Relaxed crystal structures

NiSn2O5 (Cmcm), relaxed in r2SCAN+U+rVV10:
{"group": "Cmcm", "cell": {"a": 3.985, "b": 10.197, "c": 10.076}, "sites": [["Ni", "4c", 0, 0.1898, 0.25], ["Sn", "8f", 0, 0.1375, 0.5677], ["O", "4c", 0, 0.7669, 0.25], ["O", "8f", 0, 0.0522, 0.1152], ["O", "8f", 0, 0.3079, 0.0656]]}

NiSn2O5 (P-1), relaxed in r2SCAN+U+rVV10:
{"group": "P-1", "cell": {"a": 5.127, "b": 5.553, "c": 8.173, "alpha": 57.36, "beta": 71.28, "gamma": 89.23}, "sites": [["Sn", "1a", 0, 0, 0], ["Sn", "1e", 0.5, 0.5, 0], ["Ni", "2i", 0.8113, 0.071, 0.3748], ["Sn", "2i", 0.681, 0.4388, 0.6282], ["O", "2i", 0.4424, 0.7441, 0.4988], ["O", "2i", 0.8006, 0.7253, 0.6923], ["O", "2i", 0.2185, 0.7624, 0.9063], ["O", "2i", 0.6266, 0.751, 0.0869], ["O", "2i", -0.0047, 0.7633, 0.3152]]}

NiSn2O5 (Pm), relaxed in r2SCAN+U+rVV10:
{"group": "Pm", "cell": {"a": 4.807, "b": 3.174, "c": 12.167, "beta": 82.71}, "sites": [["Sn", "1a", 0, 0, 0.005], ["Sn", "1b", 0.4418, 0.5, 0.1979], ["Sn", "1a", 0.8798, 0, 0.3926], ["Sn", "1b", 0.3133, 0.5, 0.5849], ["Ni", "1a", 0.0788, 0, 0.7816], ["Ni", "1b", 0.5942, 0.5, 0.8103], ["O", "1b", 0.8037, 0.5, 0.0885], ["O", "1a", 0.2921, 0, 0.1144], ["O", "1a", 0.595, 0, 0.2799], ["O", "1b", 0.0841, 0.5, 0.3102], ["O", "1b", 0.6776, 0.5, 0.4769], ["O", "1a", 0.1756, 0, 0.4999], ["O", "1a", 0.4471, 0, 0.6841], ["O", "1b", 0.9687, 0.5, 0.7013], ["O", "1a", 0.7299, 0, 0.8868], ["O", "1b", 0.2063, 0.5, 0.9089]]}

NiSn2O5 (Pm), relaxed in r2SCAN+U+rVV10:
{"group": "Pm", "cell": {"a": 4.853, "b": 3.157, "c": 59.255, "beta": 91.72}, "sites": [["Sn", "1a", 0, 0, 0], ["Sn", "1b", 0.5189, 0.5, 0.0392], ["Sn", "1a", 0.0316, 0, 0.0788], ["Sn", "1b", 0.5469, 0.5, 0.1184], ["Sn", "1a", 0.0611, 0, 0.1581], ["Sn", "1b", 0.5757, 0.5, 0.1979], ["Sn", "1a", 0.0902, 0, 0.2376], ["Sn", "1b", 0.6048, 0.5, 0.2773], ["Sn", "1a", 0.1193, 0, 0.317], ["Sn", "1b", 0.6338, 0.5, 0.3567], ["Sn", "1a", 0.1483, 0, 0.3964], ["Sn", "1b", 0.6629, 0.5, 0.4362], ["Sn", "1a", 0.1774, 0, 0.4759], ["Sn", "1b", 0.6919, 0.5, 0.5156], ["Sn", "1a", 0.2065, 0, 0.5553], ["Sn", "1b", 0.7209, 0.5, 0.595], ["Sn", "1a", 0.2357, 0, 0.6347], ["Sn", "1b", 0.7495, 0.5, 0.6744], ["Sn", "1a", 0.2658, 0, 0.714], ["Sn", "1b", 0.7756, 0.5, 0.7532], ["Ni", "1a", 0.6596, 0, 0.7961], ["Ni", "1b", 0.1643, 0.5, 0.7948], ["Ni", "1a", 0.9999, 0, 0.836], ["Ni", "1b", 0.4993, 0.5, 0.8358], ["Ni", "1a", 0.3361, 0, 0.8763], ["Ni", "1b", 0.837, 0.5, 0.8763], ["Ni", "1a", 0.6697, 0, 0.9166], ["Ni", "1b", 0.1773, 0.5, 0.9168], ["Ni", "1a", 1.0052, 0, 0.9545], ["Ni", "1b", 0.5156, 0.5, 0.9602], ["O", "1b", 0.8375, 0.5, 0.0171], ["O", "1a", 0.3351, 0, 0.0222], ["O", "1a", 0.7054, 0, 0.0557], ["O", "1b", 0.211, 0.5, 0.0625], ["O", "1b", 0.8518, 0.5, 0.0949], ["O", "1a", 0.3532, 0, 0.1024], ["O", "1a", 0.7406, 0, 0.1345], ["O", "1b", 0.2441, 0.5, 0.1422], ["O", "1b", 0.8781, 0.5, 0.1741], ["O", "1a", 0.3806, 0, 0.182], ["O", "1a", 0.7707, 0, 0.2138], ["O", "1b", 0.2739, 0.5, 0.2217], ["O", "1b", 0.9067, 0.5, 0.2535], ["O", "1a", 0.4094, 0, 0.2614], ["O", "1a", 0.8, 0, 0.2932], ["O", "1b", 0.3031, 0.5, 0.3011], ["O", "1b", 0.9357, 0.5, 0.3329], ["O", "1a", 0.4384, 0, 0.3409], ["O", "1a", 0.8291, 0, 0.3726], ["O", "1b", 0.3321, 0.5, 0.3806], ["O", "1b", 0.9647, 0.5, 0.4124], ["O", "1a", 0.4675, 0, 0.4203], ["O", "1a", 0.8581, 0, 0.4521], ["O", "1b", 0.3612, 0.5, 0.46], ["O", "1b", 0.9939, 0.5, 0.4918], ["O", "1a", 0.4966, 0, 0.4997], ["O", "1a", 0.8871, 0, 0.5315], ["O", "1b", 0.39, 0.5, 0.5394], ["O", "1b", 1.0232, 0.5, 0.5713], ["O", "1a", 0.5261, 0, 0.5791], ["O", "1a", 0.9155, 0, 0.611], ["O", "1b", 0.418, 0.5, 0.6188], ["O", "1b", 0.0539, 0.5, 0.6508], ["O", "1a", 0.5578, 0, 0.6583], ["O", "1a", 0.9408, 0, 0.6908], ["O", "1b", 0.4405, 0.5, 0.6976], ["O", "1b", 0.0945, 0.5, 0.731], ["O", "1a", 0.6005, 0, 0.7361], ["O", "1a", 0.9676, 0, 0.7726], ["O", "1b", 0.5071, 0.5, 0.7782], ["O", "1a", 0.3241, 0, 0.8156], ["O", "1b", 0.8385, 0.5, 0.816], ["O", "1a", 0.6669, 0, 0.856], ["O", "1b", 0.1693, 0.5, 0.8562], ["O", "1a", 1.0051, 0, 0.8966], ["O", "1b", 0.5049, 0.5, 0.8964], ["O", "1a", 0.3457, 0, 0.9375], ["O", "1b", 0.8393, 0.5, 0.9363], ["O", "1a", 0.6975, 0, 0.9755], ["O", "1b", 0.1695, 0.5, 0.9803]]}

NiSn2O5 (Pmn21), relaxed in r2SCAN+U+rVV10:
{"group": "Pmn2_1", "cell": {"a": 3.155, "b": 23.899, "c": 4.85}, "sites": [["Sn", "2a", 0, 0.0492, 0.0006], ["Sn", "2a", 0, 0.8524, 0], ["Sn", "2a", 0, 0.2458, 0.0018], ["Sn", "2a", 0, 0.6572, -0.003], ["Ni", "2a", 0, 0.449, 0.3604], ["Ni", "2a", 0, 0.5537, 0.3689], ["O", "2a", 0, 0.9906, 0.6881], ["O", "2a", 0, 0.9109, 0.3133], ["O", "2a", 0, 0.1075, 0.3144], ["O", "2a", 0, 0.1881, 0.6852], ["O", "2a", 0, 0.7951, 0.682], ["O", "2a", 0, 0.7119, 0.3246], ["O", "2a", 0, 0.3004, 0.3295], ["O", "2a", 0, 0.3913, 0.6811], ["O", "2a", 0, 0.5957, 0.7169], ["O", "2a", 0, 0.4992, 0.0258]]}

NiSn2O5 (P21/m), relaxed in r2SCAN+U+rVV10:
{"group": "P2_1/m", "cell": {"a": 5.016, "b": 3.149, "c": 12.235, "beta": 80.87}, "sites": [["Sn", "2e", 0.0355, 0.75, 0.1105], ["Sn", "2e", 0.4597, 0.25, 0.2954], ["Ni", "2e", 0.2372, 0.75, 0.5094], ["O", "2e", 0.2086, 0.25, 0.0162], ["O", "2e", 0.8292, 0.25, 0.1958], ["O", "2e", 0.3291, 0.75, 0.2092], ["O", "2e", 0.5956, 0.75, 0.3913], ["O", "2e", 0.1446, 0.25, 0.4185]]}

NiSn2O5 (Cc), relaxed in r2SCAN+U+rVV10:
{"group": "Cc", "cell": {"a": 10.234, "b": 5.328, "c": 7.368, "beta": 111.18}, "sites": [["Sn", "4a", 0, 0.0076, 0], ["Sn", "4a", 0.1298, 0.4914, 0.2245], ["Ni", "4a", 0.8702, 0.5085, 0.79], ["O", "4a", 0.006, 0.1979, 0.7512], ["O", "4a", 0.0865, 0.6664, 0.9549], ["O", "4a", 0.1899, 0.1575, 0.154], ["O", "4a", 0.9248, 0.6586, 0.5625], ["O", "4a", 0.814, 0.1512, 0.3519]]}

MgSn2O5 (Pm), no spin, relaxed in r2SCAN+U+rVV10:
{"group": "Pm", "cell": {"a": 4.899, "b": 3.153, "c": 59.104, "beta": 91.41}, "sites": [["Sn", "1a", 0, 0, 0], ["Sn", "1b", 0.5165, 0.5, 0.039], ["Sn", "1a", 0.0263, 0, 0.0784], ["Sn", "1b", 0.5387, 0.5, 0.1179], ["Sn", "1a", 0.0501, 0, 0.1575], ["Sn", "1b", 0.562, 0.5, 0.1971], ["Sn", "1a", 0.0737, 0, 0.2366], ["Sn", "1b", 0.5854, 0.5, 0.2762], ["Sn", "1a", 0.0971, 0, 0.3158], ["Sn", "1b", 0.6089, 0.5, 0.3554], ["Sn", "1a", 0.1206, 0, 0.395], ["Sn", "1b", 0.6324, 0.5, 0.4345], ["Sn", "1a", 0.1441, 0, 0.4741], ["Sn", "1b", 0.6558, 0.5, 0.5137], ["Sn", "1a", 0.1676, 0, 0.5533], ["Sn", "1b", 0.6792, 0.5, 0.5928], ["Sn", "1a", 0.1912, 0, 0.6324], ["Sn", "1b", 0.7023, 0.5, 0.6719], ["Sn", "1a", 0.2158, 0, 0.7114], ["Sn", "1b", 0.7221, 0.5, 0.7503], ["Mg", "1a", 0.6057, 0, 0.7935], ["Mg", "1b", 0.1178, 0.5, 0.7916], ["Mg", "1a", 0.9635, 0, 0.8337], ["Mg", "1b", 0.4624, 0.5, 0.8337], ["Mg", "1a", 0.3129, 0, 0.8746], ["Mg", "1b", 0.8143, 0.5, 0.8748], ["Mg", "1a", 0.6594, 0, 0.9158], ["Mg", "1b", 0.1682, 0.5, 0.9157], ["Mg", "1a", 1.003, 0, 0.9536], ["Mg", "1b", 0.5207, 0.5, 0.9609], ["O", "1b", 0.8393, 0.5, 0.0173], ["O", "1a", 0.3356, 0, 0.0218], ["O", "1a", 0.6995, 0, 0.0556], ["O", "1b", 0.2051, 0.5, 0.062], ["O", "1b", 0.8474, 0.5, 0.0947], ["O", "1a", 0.348, 0, 0.1018], ["O", "1a", 0.7294, 0, 0.1341], ["O", "1b", 0.2322, 0.5, 0.1414], ["O", "1b", 0.8681, 0.5, 0.1735], ["O", "1a", 0.37, 0, 0.181], ["O", "1a", 0.7539, 0, 0.2131], ["O", "1b", 0.2563, 0.5, 0.2206], ["O", "1b", 0.8912, 0.5, 0.2527], ["O", "1a", 0.3933, 0, 0.2602], ["O", "1a", 0.7775, 0, 0.2922], ["O", "1b", 0.2798, 0.5, 0.2998], ["O", "1b", 0.9146, 0.5, 0.3318], ["O", "1a", 0.4167, 0, 0.3394], ["O", "1a", 0.801, 0, 0.3714], ["O", "1b", 0.3033, 0.5, 0.379], ["O", "1b", 0.938, 0.5, 0.411], ["O", "1a", 0.4402, 0, 0.4185], ["O", "1a", 0.8244, 0, 0.4506], ["O", "1b", 0.3268, 0.5, 0.4581], ["O", "1b", 0.9616, 0.5, 0.4902], ["O", "1a", 0.4637, 0, 0.4977], ["O", "1a", 0.8478, 0, 0.5297], ["O", "1b", 0.3501, 0.5, 0.5373], ["O", "1b", 0.9853, 0.5, 0.5693], ["O", "1a", 0.4875, 0, 0.5768], ["O", "1a", 0.8707, 0, 0.6089], ["O", "1b", 0.3725, 0.5, 0.6163], ["O", "1b", 0.0102, 0.5, 0.6486], ["O", "1a", 0.5136, 0, 0.6557], ["O", "1a", 0.8908, 0, 0.6884], ["O", "1b", 0.3892, 0.5, 0.6948], ["O", "1b", 0.0454, 0.5, 0.7286], ["O", "1a", 0.5522, 0, 0.733], ["O", "1a", 0.9143, 0, 0.7702], ["O", "1b", 0.4576, 0.5, 0.7752], ["O", "1a", 0.2825, 0, 0.8131], ["O", "1b", 0.7939, 0.5, 0.8133], ["O", "1a", 0.6378, 0, 0.8541], ["O", "1b", 0.1389, 0.5, 0.8543], ["O", "1a", 0.9894, 0, 0.8953], ["O", "1b", 0.4884, 0.5, 0.8952], ["O", "1a", 0.341, 0, 0.937], ["O", "1b", 0.8385, 0.5, 0.9356], ["O", "1a", 0.7073, 0, 0.9755], ["O", "1b", 0.1696, 0.5, 0.9798]]}

MgSn2O5 (Cc), no spin, relaxed in r2SCAN+U+rVV10:
{"group": "Cc", "cell": {"a": 10.407, "b": 5.318, "c": 7.317, "beta": 111.22}, "sites": [["Sn", "4a", 0, 0.0092, 0], ["Sn", "4a", 0.1311, 0.4925, 0.2263], ["Mg", "4a", 0.8629, 0.5105, 0.778], ["O", "4a", 0.0064, 0.1993, 0.7504], ["O", "4a", 0.0906, 0.671, 0.9574], ["O", "4a", 0.1879, 0.1587, 0.1523], ["O", "4a", 0.9291, 0.6542, 0.5623], ["O", "4a", 0.8156, 0.1475, 0.35]]}

MgO (Fm-3m), no spin, relaxed in r2SCAN+U+rVV10:
{"group": "Fm-3m", "cell": {"a": 4.196}, "sites": [["Mg", "4a", 0, 0, 0], ["O", "4b", 0.5, 0.5, 0.5]]}

NiSn2O5 (P21/c), relaxed in r2SCAN+U+rVV10:
{"group": "P2_1/c", "cell": {"a": 26.325, "b": 4.831, "c": 5.728, "beta": 95.56}, "sites": [["Ni", "4e", 0.0486, 0.001, 0.156], ["Ni", "4e", 0.0498, 0.5027, 0.1381], ["Sn", "4e", 0.149, 0.5023, 0.4485], ["Sn", "4e", 0.2489, 0.0025, 0.6727], ["Sn", "4e", 0.3494, 0.5002, 0.9046], ["Sn", "4e", 0.4498, 0.0002, 0.1349], ["O", "4e", 0.0154, 0.7514, 0.3825], ["O", "4e", 0.0811, 0.222, 0.9107], ["O", "4e", 0.1137, 0.74, 0.6844], ["O", "4e", 0.1806, 0.2102, 0.6798], ["O", "4e", 0.2175, 0.705, 0.4416], ["O", "4e", 0.2801, 0.1978, 0.3998], ["O", "4e", 0.3185, 0.6951, 0.18], ["O", "4e", 0.38, 0.1935, 0.1279], ["O", "4e", 0.4193, 0.6932, 0.9121], ["O", "4e", 0.4802, 0.1925, 0.8573]]}

NiO (P63/mmc), relaxed in r2SCAN+U+rVV10:
{"group": "P6_3/mmc", "cell": {"a": 2.899, "c": 5.025}, "sites": [["Ni", "2a", 0, 0, 0], ["O", "2c", "1/3", "2/3", 0.25]]}
